Relaxed surfaces of Zr13N15 (P-1)

Miller indices refer to the conventional cell with roughly a = 5.6 Å, b = 5.6 Å, c = 11.7 Å, alpha = 85.4°, beta = 85.4°, gamma = 80.4°. A slab's termination, or an adsorbate's site, needn't be the most stable one. Unless it was free, the lattice is the bulk crystal's, which may come from another functional.

A (11-4) slab (75 N and 65 Zr atoms), relaxed in r2SCAN:
140
Lattice="7.2027 0 0 -0.033 21.6496 0 0 0 24.3435" pbc="T T F"
N 0.689 9.363 7.425
N 6.428 19.48 7.433
N 5.041 0.728 7.588
Zr 2.853 1.406 7.634
N 0.729 2.118 7.617
N 6.698 4.974 7.631
N 3.585 10.822 7.65
N 6.48 12.268 7.649
Zr 4.264 13.101 7.623
N 2.098 20.885 7.622
Zr 5.734 2.924 7.691
N 3.58 3.426 7.654
Zr 1.57 4.429 7.696
N 1.994 6.582 7.66
Zr 7.115 7.23 7.711
N 5.058 8.136 7.71
Zr 2.855 8.576 7.74
N 2.12 13.5 7.679
Zr 0.097 14.479 7.717
N 5.202 15.064 7.685
N 0.512 16.668 7.653
Zr 5.646 17.306 7.724
N 3.595 18.195 7.716
Zr 1.378 18.7 7.738
Zr 5.762 10.137 7.778
Zr 1.416 11.449 7.798
Zr 4.319 20.205 7.762
Zr 7.141 21.564 7.765
N 2.851 1.411 9.708
N 4.298 12.984 9.688
N 5.763 2.859 9.834
N 1.447 4.342 9.845
Zr 6.377 5.021 9.831
N 7.16 7.132 9.808
N 2.947 8.637 9.818
N 5.708 17.212 9.809
N 1.475 18.722 9.833
N 4.201 20.241 9.841
N 0.004 0.086 9.863
Zr 5.036 0.724 9.946
Zr 3.626 3.626 9.947
Zr 2.158 6.493 9.902
Zr 5.083 7.883 9.919
N 5.662 10.158 9.872
N 1.429 11.623 9.892
N -0.004 14.427 9.863
Zr 0.739 16.575 9.853
Zr 3.599 17.976 9.918
Zr 0.755 2.204 9.971
N 4.314 5.787 10.015
Zr 3.526 10.857 9.967
Zr 6.482 12.281 9.984
Zr 2.191 13.774 9.985
Zr 4.966 15.116 9.969
N 2.876 15.891 10.032
Zr 2.041 20.91 9.953
N 6.485 5.048 12.065
N 5.02 7.969 12.15
Zr 2.789 8.617 12.072
Zr 5.747 10.108 12.149
N 0.662 16.593 12.108
Zr 4.289 20.239 12.058
N 5.106 0.679 12.178
N 0.636 2.206 12.153
Zr 5.674 2.9 12.151
N 3.59 3.707 12.182
Zr 1.429 4.326 12.194
N 2.157 6.465 12.194
Zr 7.19 7.217 12.172
N 3.587 10.727 12.162
Zr 1.503 11.535 12.193
N 6.541 12.229 12.19
N 2.071 13.755 12.166
Zr 7.12 14.487 12.188
N 5.027 15.261 12.174
Zr 5.772 17.407 12.192
N 3.572 18.042 12.172
Zr 1.372 18.678 12.152
N 6.482 19.491 12.236
N 2.117 20.824 12.169
Zr 0.024 21.598 12.156
Zr 4.387 5.818 12.272
N 0.692 9.387 12.278
Zr 2.855 15.846 12.285
N 2.863 8.647 14.329
N 4.268 20.193 14.311
Zr 4.986 0.661 14.358
Zr 0.695 2.154 14.359
Zr 3.65 3.578 14.376
Zr 2.093 6.551 14.424
Zr 5.019 7.942 14.442
Zr 3.55 10.808 14.396
Zr 6.421 12.231 14.372
Zr 2.141 13.711 14.398
Zr 5.103 15.174 14.391
Zr 3.545 18.108 14.426
Zr 2.178 20.969 14.374
N 7.18 0.008 14.481
N 5.747 2.812 14.451
N 1.515 4.276 14.472
N 4.23 5.798 14.525
N 0.017 7.303 14.535
Zr 0.8 9.413 14.512
N 5.729 10.092 14.499
N 1.414 11.576 14.509
N 7.173 14.348 14.48
N 2.943 15.843 14.502
N 5.668 17.362 14.511
N 1.436 18.872 14.535
Zr 6.404 19.509 14.49
N 4.325 13.024 14.636
N 2.879 1.451 14.656
Zr 5.76 2.986 16.545
Zr 1.415 4.297 16.566
Zr 4.322 5.858 16.604
N 2.118 6.299 16.633
Zr 0.062 7.205 16.633
Zr 5.607 10.005 16.648
Zr 0.003 14.52 16.579
Zr 2.825 15.879 16.582
Zr 5.766 17.385 16.605
N 3.549 17.889 16.627
Zr 1.498 18.778 16.62
Zr 7.047 21.605 16.627
N 5.057 0.935 16.665
Zr 2.912 1.333 16.72
N 0.697 2.167 16.694
N 3.591 3.613 16.694
N 5.182 7.853 16.683
N 0.479 9.46 16.713
N 3.597 11.009 16.69
Zr 1.442 11.511 16.652
N 6.448 12.317 16.727
Zr 4.324 13.029 16.71
N 5.046 15.2 16.722
N 6.632 19.416 16.69
N 1.941 21.021 16.659
N 2.136 13.707 16.756
N 6.487 5.072 16.918
N 0.716 16.604 16.911

A (123) slab (75 N and 65 Zr atoms), relaxed in r2SCAN:
140
Lattice="11.6227 0 0 2.6899 13.4132 0 0 0 24.3638" pbc="T T F"
N 7.599 3.124 7.413
N 6.73 10.277 7.434
N 4.899 1.339 7.628
Zr 2.585 1.876 7.611
N 5.777 5.822 7.633
N 12.99 6.896 7.642
N 8.485 7.582 7.589
N 4.017 8.502 7.628
Zr 13.315 9.054 7.622
N 4.879 12.975 7.62
N 9.374 0.632 7.684
Zr 7.193 0.87 7.735
N 12.022 2.044 7.69
Zr 9.848 2.746 7.735
N 3.286 3.98 7.668
Zr 3.482 6.243 7.702
Zr 10.762 7.072 7.72
N 11.139 9.212 7.702
Zr 8.951 9.897 7.723
N 2.429 11.139 7.708
N 9.212 12.105 7.697
Zr 14.218 13.335 7.72
Zr 5.421 3.54 7.775
N 10.082 4.933 7.769
Zr 7.982 5.336 7.774
Zr 6.289 8.094 7.757
Zr 4.542 10.696 7.818
Zr 7.107 12.516 7.756
N 2.662 1.798 9.671
N 13.403 8.973 9.702
N 7.114 0.808 9.83
N 9.904 2.668 9.831
N 3.545 6.258 9.809
N 9.022 9.827 9.828
N 7.128 12.622 9.838
Zr 9.341 0.402 9.864
Zr 4.909 1.42 9.949
N 5.261 3.589 9.886
Zr 3 4.03 9.924
Zr 10.297 4.885 9.945
N 8.031 5.466 9.876
Zr 5.783 5.74 9.944
Zr 12.932 6.682 9.919
N 10.699 7.15 9.863
Zr 8.473 7.69 9.882
N 6.222 7.979 9.863
Zr 4.007 8.532 9.941
N 4.381 10.755 9.92
Zr 9.394 12.007 9.917
N 14.27 13.397 9.865
Zr 0.478 2.267 9.96
N 12.462 4.464 10.036
Zr 11.227 9.41 9.979
Zr 13.753 11.165 9.991
N 11.58 11.619 10.046
Zr 4.891 12.968 9.955
N 9.376 0.472 12.104
Zr 3.51 6.362 12.083
N 8.493 7.61 12.126
Zr 6.341 8.067 12.146
Zr 7.101 12.532 12.067
Zr 11.592 0.084 12.206
Zr 7.193 0.9 12.176
N 4.965 1.315 12.167
N 11.948 2.257 12.161
Zr 9.694 2.675 12.218
N 7.542 3.132 12.238
Zr 5.34 3.551 12.158
N 3.116 4.122 12.157
N 10.245 4.908 12.179
Zr 8.018 5.371 12.182
N 5.79 5.835 12.184
N 12.919 6.621 12.207
Zr 10.695 7.191 12.205
N 4.087 8.486 12.203
N 11.071 9.428 12.197
Zr 8.843 9.842 12.188
Zr 4.443 10.658 12.158
N 13.841 11.275 12.172
N 9.363 12.078 12.182
N 4.884 12.881 12.192
Zr 0.902 4.381 12.281
N 6.66 10.271 12.259
Zr 11.625 11.624 12.297
N 3.573 6.279 14.328
N 7.146 12.536 14.318
Zr 4.808 1.332 14.385
Zr 12.029 2.21 14.422
Zr 3.104 4.06 14.444
Zr 10.252 5.003 14.419
Zr 5.738 5.857 14.419
Zr 1.412 6.712 14.44
Zr 3.935 8.475 14.404
Zr 11.126 9.323 14.414
Zr 13.834 11.188 14.408
Zr 9.331 12.149 14.447
Zr 4.972 12.99 14.373
N 2.721 13.4 14.444
N 7.013 0.916 14.536
N 9.813 2.763 14.501
Zr 7.562 3.052 14.482
N 5.336 3.592 14.5
N 8.005 5.277 14.488
N 10.774 7.154 14.478
N 6.131 8.074 14.533
N 8.921 9.934 14.534
Zr 6.694 10.34 14.5
N 4.455 10.759 14.499
N 11.597 11.534 14.526
N 12.491 4.485 14.555
N 2.633 1.77 14.661
N 13.373 8.945 14.692
Zr 11.493 0.047 16.546
Zr 7.084 0.845 16.641
Zr 9.747 2.649 16.607
Zr 5.273 3.67 16.644
Zr 8.053 5.407 16.589
N 5.953 5.81 16.595
Zr 10.614 7.202 16.589
Zr 6.187 7.997 16.628
Zr 8.843 9.872 16.628
Zr 4.507 10.821 16.644
Zr 11.618 11.64 16.608
N 4.896 1.53 16.661
Zr 2.721 1.689 16.741
N 12.018 2.241 16.736
N 3.045 3.847 16.721
Zr 0.93 4.499 16.662
N 10.258 4.92 16.73
N 12.749 6.762 16.696
N 4.013 8.698 16.674
N 11.136 9.404 16.735
N 6.662 10.111 16.68
N 13.846 11.181 16.744
N 9.514 12.051 16.667
N 4.674 13.016 16.655
N 7.55 3.16 16.775
Zr 1.828 8.866 16.753
N 9.305 0.465 16.93
N 8.436 7.619 16.951

A (2-11) slab (75 N and 65 Zr atoms), relaxed in r2SCAN:
140
Lattice="13.2974 0 0 6.2599 11.7313 0 0 0 24.3547" pbc="T T F"
N 3.924 2.356 7.416
N 8.606 7.809 7.441
N 0.038 0.019 7.616
Zr 12.043 2.023 7.604
N 14.093 3.135 7.613
N 4.709 5.482 7.631
Zr 16.721 7.423 7.626
N 5.487 8.599 7.627
N 9.381 10.923 7.638
N 10.295 0.662 7.68
N 6.904 1.476 7.654
Zr 5.929 3.484 7.736
N 11.152 4.004 7.683
N 7.732 4.83 7.717
Zr 12.971 5.198 7.705
Zr 9.738 5.817 7.716
N 15.008 6.106 7.694
N 11.577 6.951 7.66
Zr 10.578 8.956 7.737
N 15.822 9.452 7.689
N 12.456 10.32 7.699
Zr 17.656 10.549 7.739
Zr 14.415 11.361 7.677
Zr 5.003 0.439 7.79
Zr 1.954 1.17 7.76
Zr 2.822 4.203 7.79
Zr 6.663 6.698 7.761
Zr 7.507 9.737 7.792
N 12.117 1.973 9.666
N 16.818 7.427 9.7
N 1.879 1.135 9.847
Zr 7.099 1.623 9.842
N 5.962 3.563 9.847
N 9.853 5.785 9.806
N 6.574 6.622 9.845
Zr 11.771 7.066 9.845
N 10.658 9.026 9.838
N 14.492 11.353 9.811
N 5.134 0.329 9.892
Zr 10.146 0.836 9.924
Zr 14.121 3.153 9.938
N 2.709 4.353 9.906
Zr 7.902 4.702 9.918
N 12.94 5.105 9.854
Zr 4.662 5.409 9.944
Zr 15.64 9.361 9.929
N 7.383 9.853 9.875
Zr 12.61 10.112 9.888
N 17.601 10.552 9.869
Zr 9.402 10.933 9.94
Zr 13.212 0.054 10.013
N 9.018 2.765 10.025
Zr 10.955 3.848 9.96
Zr 14.866 6.35 9.981
N 13.699 8.209 10.035
Zr 5.478 8.586 9.984
Zr 1.978 1.218 12.064
N 7.049 1.569 12.11
Zr 5.906 3.437 12.13
Zr 6.634 6.666 12.079
N 11.733 7.025 12.095
Zr 7.555 9.725 12.145
N 12.508 10.152 12.149
Zr 5.082 0.439 12.174
N 10.102 0.757 12.161
N 14.175 3.175 12.191
N 10.9 3.984 12.161
Zr 2.821 4.335 12.157
N 7.838 4.698 12.177
Zr 12.856 5.062 12.198
N 4.777 5.413 12.193
Zr 9.771 5.96 12.225
N 14.8 6.221 12.164
N 8.628 7.828 12.245
N 5.575 8.639 12.194
Zr 10.595 8.957 12.181
N 15.591 9.455 12.181
Zr 17.617 10.564 12.177
N 9.428 10.976 12.206
Zr 14.382 11.402 12.21
N 6.346 11.672 12.174
N 3.944 2.372 12.26
Zr 9.043 2.731 12.275
Zr 13.699 8.178 12.29
N 1.977 1.187 14.32
N 6.659 6.631 14.33
Zr 15.762 9.343 14.341
Zr 0.037 0.036 14.426
Zr 10.199 0.81 14.37
Zr 14.109 3.046 14.373
Zr 11.015 3.988 14.411
Zr 7.775 4.695 14.437
N 12.968 5.043 14.448
Zr 4.722 5.548 14.395
Zr 14.854 6.243 14.416
Zr 5.531 8.56 14.431
Zr 12.535 10.195 14.414
N 5.019 0.37 14.516
Zr 3.906 2.33 14.51
N 9.103 2.774 14.509
N 5.824 3.612 14.548
N 2.737 4.292 14.501
N 9.715 5.833 14.508
Zr 8.578 7.773 14.512
N 13.798 8.261 14.508
N 10.543 9.068 14.463
N 7.445 9.774 14.544
N 17.633 10.576 14.486
Zr 9.327 11.015 14.467
N 14.554 11.275 14.48
N 12.156 1.97 14.655
N 16.857 7.424 14.689
Zr 5.099 0.44 16.618
Zr 9.014 2.698 16.594
Zr 5.939 3.579 16.639
N 7.945 4.567 16.637
Zr 12.854 5.193 16.565
Zr 9.748 5.912 16.619
Zr 13.723 8.226 16.595
Zr 10.674 8.957 16.564
Zr 17.578 10.578 16.616
Zr 14.43 11.391 16.562
N 10.19 0.797 16.727
Zr 12.254 1.973 16.728
N 4.1 2.445 16.695
N 13.966 3.29 16.661
N 10.968 3.914 16.724
Zr 2.706 4.198 16.65
N 4.525 5.393 16.671
N 14.881 6.261 16.742
N 8.773 7.921 16.7
N 5.381 8.735 16.675
N 15.639 9.377 16.739
Zr 7.522 9.767 16.678
N 12.555 10.205 16.717
N 9.481 10.808 16.656
N 19.412 11.676 16.666
Zr 16.932 7.373 16.751
N 7.071 1.587 16.914
N 11.753 7.04 16.939
